Relaxed structures: Pm-3m LaSn3(100) on P63mc AlN(10-10)

2 cells of LaSn3(100) on 3 of AlN(10-10), with [010] along [0001]; the film is strained by +4.0% and −2.7% in the plane and −0.3% along its normal. The learned potential PET-MAD placed the film on the substrate, for up to three pairs of terminations. DFT then relaxed up to 6 Å on each side of the interface, with the rest of the substrate held and the rest of the film rigid, and the same atoms of each slab alone.

The interface (42 Al, 6 La, 42 N and 18 Sn atoms), relaxed in r2SCAN+rVV10:
108
Lattice="0 4.9718 0 -9.3047 0 0 0 0 44.8" pbc="T T F"
N -6.205 3.088 6.81
N -3.103 3.088 6.81
N -0.002 3.088 6.81
Al -6.206 4.838 7.006
Al -3.104 4.838 7.006
Al -0.003 4.838 7.006
N -7.756 0.605 7.639
N -4.655 0.605 7.639
N -1.553 0.605 7.639
Al -7.755 2.504 7.576
Al -4.653 2.504 7.576
Al -1.552 2.504 7.576
N -7.755 3.065 9.449
N -4.654 3.065 9.449
N -1.552 3.065 9.449
Al -7.755 4.949 9.485
Al -4.654 4.949 9.485
Al -1.552 4.949 9.485
N -6.205 0.586 10.335
N -3.103 0.586 10.335
N -0.002 0.586 10.335
Al -6.204 2.49 10.332
Al -3.103 2.49 10.332
Al -0.001 2.49 10.332
N -6.203 3.066 12.13
N -3.102 3.066 12.13
N 0 3.066 12.13
Al -6.203 4.963 12.13
Al -3.102 4.963 12.13
Al 0 4.963 12.13
N -7.754 0.58 13.025
N -4.652 0.58 13.025
N -1.551 0.58 13.025
Al -7.754 2.478 13.025
Al -4.652 2.478 13.025
Al -1.551 2.478 13.025
N -7.754 3.066 14.816
N -4.652 3.066 14.816
N -1.551 3.066 14.816
Al -7.754 4.963 14.816
Al -4.652 4.963 14.816
Al -1.551 4.963 14.816
N -6.203 0.58 15.711
N -3.102 0.58 15.711
N 0 0.58 15.711
Al -6.203 2.478 15.711
Al -3.102 2.478 15.711
Al 0 2.478 15.711
N -6.203 3.066 17.502
N -3.102 3.066 17.502
N 0 3.066 17.502
Al -6.203 4.963 17.502
Al -3.102 4.963 17.502
Al 0 4.963 17.502
N -7.754 0.58 18.397
N -4.652 0.58 18.397
N -1.551 0.58 18.397
Al -7.754 2.478 18.397
Al -4.652 2.478 18.397
Al -1.551 2.478 18.397
N -7.758 3.065 20.191
N -4.651 3.065 20.188
N -1.544 3.064 20.191
Al -7.762 4.962 20.184
Al -4.641 4.963 20.191
Al -1.547 4.965 20.206
N -6.206 0.58 21.049
N -9.296 0.576 21.099
N -3.099 0.577 21.098
Al -6.205 2.47 21.071
Al -3.096 2.47 21.072
Al 0.001 2.471 21.096
Al -6.226 4.965 22.829
Al -3.104 0.005 22.932
N -9.299 3.07 22.905
N -6.211 3.072 22.877
N -3.1 3.077 22.857
Al -9.263 4.971 22.921
N -4.699 0.582 23.735
Al -4.642 2.448 23.709
N -7.707 0.569 23.801
N -1.527 0.592 23.772
Al -7.751 2.42 23.759
Al -1.57 2.465 23.758
La -5.762 0.297 25.925
La -1.07 0.299 26.141
Sn -3.372 2.819 26.262
Sn -8.048 2.836 26.566
Sn -3.45 0.411 28.411
Sn -8.018 0.412 28.489
Sn -5.668 2.837 28.481
Sn -1.122 2.823 28.554
La -5.726 0.343 30.861
La -1.073 0.343 30.861
Sn -8.052 2.829 30.861
Sn -3.399 2.829 30.861
Sn -8.052 0.343 33.244
Sn -3.399 0.343 33.244
Sn -5.726 2.829 33.244
Sn -1.073 2.829 33.244
La -5.727 0.397 35.502
La -1.075 0.397 35.502
Sn -8.053 2.834 35.849
Sn -3.401 2.834 35.849
Sn -5.732 2.833 38.049
Sn -1.08 2.833 38.049
Sn -8.051 4.928 38.069
Sn -3.399 4.928 38.069

The strained slab of Pm-3m LaSn3(100) alone (6 La and 18 Sn atoms), relaxed in r2SCAN+rVV10:
24
Lattice="0 4.9718 0 -9.3047 0 0 0 0 25.6" pbc="T T F"
Sn -8.017 2.739 6.818
Sn -3.365 2.739 6.815
La -5.69 0.26 6.941
La -1.039 0.26 6.941
Sn -5.691 2.751 9.122
Sn -1.039 2.751 9.122
Sn -8.017 0.276 9.151
Sn -3.364 0.276 9.152
La -5.69 0.264 11.491
La -1.038 0.264 11.491
Sn -8.017 2.75 11.491
Sn -3.364 2.75 11.491
Sn -8.017 0.264 13.873
Sn -3.364 0.264 13.873
Sn -5.69 2.75 13.873
Sn -1.038 2.75 13.873
La -5.692 0.318 16.131
La -1.04 0.318 16.131
Sn -8.018 2.755 16.478
Sn -3.366 2.755 16.478
Sn -5.697 2.753 18.678
Sn -1.045 2.753 18.678
Sn -8.016 4.849 18.698
Sn -3.363 4.849 18.698

The interface (42 Al, 6 La, 42 N and 18 Sn atoms), relaxed in r2SCAN+rVV10:
108
Lattice="0 4.9718 0 -9.3047 0 0 0 0 44.8" pbc="T T F"
N -6.205 3.088 6.841
N -3.103 3.088 6.841
N -0.002 3.088 6.841
Al -6.206 4.838 7.038
Al -3.104 4.838 7.038
Al -0.003 4.838 7.038
Al -7.755 2.504 7.608
Al -4.653 2.504 7.608
Al -1.552 2.504 7.608
N -7.756 0.605 7.671
N -4.655 0.605 7.671
N -1.553 0.605 7.671
N -7.755 3.065 9.481
N -4.654 3.065 9.481
N -1.552 3.065 9.481
Al -7.755 4.949 9.517
Al -4.654 4.949 9.517
Al -1.552 4.949 9.517
N -6.205 0.586 10.367
N -3.103 0.586 10.367
N -0.002 0.586 10.367
Al -6.204 2.49 10.363
Al -3.103 2.49 10.363
Al -0.001 2.49 10.363
N -6.203 3.066 12.162
N -3.102 3.066 12.162
N 0 3.066 12.162
Al -6.203 4.963 12.162
Al -3.102 4.963 12.162
Al 0 4.963 12.162
N -7.754 0.58 13.057
N -4.652 0.58 13.057
N -1.551 0.58 13.057
Al -7.754 2.478 13.057
Al -4.652 2.478 13.057
Al -1.551 2.478 13.057
N -7.754 3.066 14.848
N -4.652 3.066 14.848
N -1.551 3.066 14.848
Al -7.754 4.963 14.848
Al -4.652 4.963 14.848
Al -1.551 4.963 14.848
N -6.203 0.58 15.743
N -3.102 0.58 15.743
N 0 0.58 15.743
Al -6.203 2.478 15.743
Al -3.102 2.478 15.743
Al 0 2.478 15.743
N -6.203 3.066 17.534
N -3.102 3.066 17.534
N 0 3.066 17.534
Al -6.203 4.963 17.534
Al -3.102 4.963 17.534
Al 0 4.963 17.534
N -7.754 0.58 18.429
N -4.652 0.58 18.429
N -1.551 0.58 18.429
Al -7.754 2.478 18.429
Al -4.652 2.478 18.429
Al -1.551 2.478 18.429
N -7.752 3.069 20.215
N -4.652 3.064 20.231
N -1.553 3.069 20.215
Al -7.757 4.966 20.225
Al -4.652 4.964 20.223
Al -1.548 4.966 20.224
N -6.205 0.578 21.116
N -3.099 0.578 21.117
N 0 0.589 21.133
Al -6.21 2.473 21.117
Al -3.095 2.473 21.117
Al 0 2.482 21.092
Al 0 0.011 22.947
N -6.225 3.066 22.919
N -3.079 3.066 22.919
N 0 3.099 22.867
Al -6.199 4.965 22.915
Al -3.105 4.965 22.915
N -7.738 0.617 23.798
N -4.652 0.576 23.78
N -1.566 0.617 23.798
Al -4.652 2.436 23.799
Al -7.791 2.489 23.788
Al -1.513 2.489 23.788
Sn -4.652 4.277 25.718
Sn -7.453 0.185 25.991
Sn -1.851 0.185 25.991
Sn 0.001 2.844 26.331
La 0.001 0.581 28.74
La -4.651 0.641 28.765
Sn -6.95 3.088 28.911
Sn -2.353 3.088 28.911
Sn -6.977 0.621 31.144
Sn -2.325 0.621 31.144
Sn -9.303 3.107 31.144
Sn -4.651 3.107 31.144
La -9.303 0.621 33.527
La -4.651 0.621 33.527
Sn -6.977 3.107 33.527
Sn -2.325 3.107 33.527
Sn -6.978 0.635 35.845
Sn -2.326 0.635 35.845
Sn -4.653 3.112 35.871
Sn -0.001 3.112 35.871
La -4.658 0.618 38.091
La -0.005 0.618 38.091
Sn -6.985 3.1 38.11
Sn -2.333 3.1 38.11

The strained slab of Pm-3m LaSn3(100) alone (6 La and 18 Sn atoms), relaxed in r2SCAN+rVV10:
24
Lattice="0 4.9718 0 -9.3047 0 0 0 0 25.6" pbc="T T F"
Sn -6.974 0.257 6.874
Sn -2.322 0.256 6.875
Sn -9.299 3.175 6.927
Sn -4.647 3.175 6.927
Sn -6.972 3.183 9.221
Sn -2.32 3.183 9.222
La -9.299 0.744 9.432
La -4.647 0.744 9.432
Sn -6.973 0.647 11.738
Sn -2.321 0.647 11.738
Sn -9.299 3.133 11.738
Sn -4.647 3.133 11.738
La -9.299 0.647 14.121
La -4.647 0.647 14.121
Sn -6.973 3.133 14.121
Sn -2.321 3.133 14.121
Sn -6.974 0.661 16.439
Sn -2.322 0.661 16.439
Sn -9.301 3.138 16.465
Sn -4.649 3.138 16.465
La -4.653 0.644 18.685
La -0.001 0.644 18.685
Sn -6.981 3.126 18.704
Sn -2.329 3.126 18.704
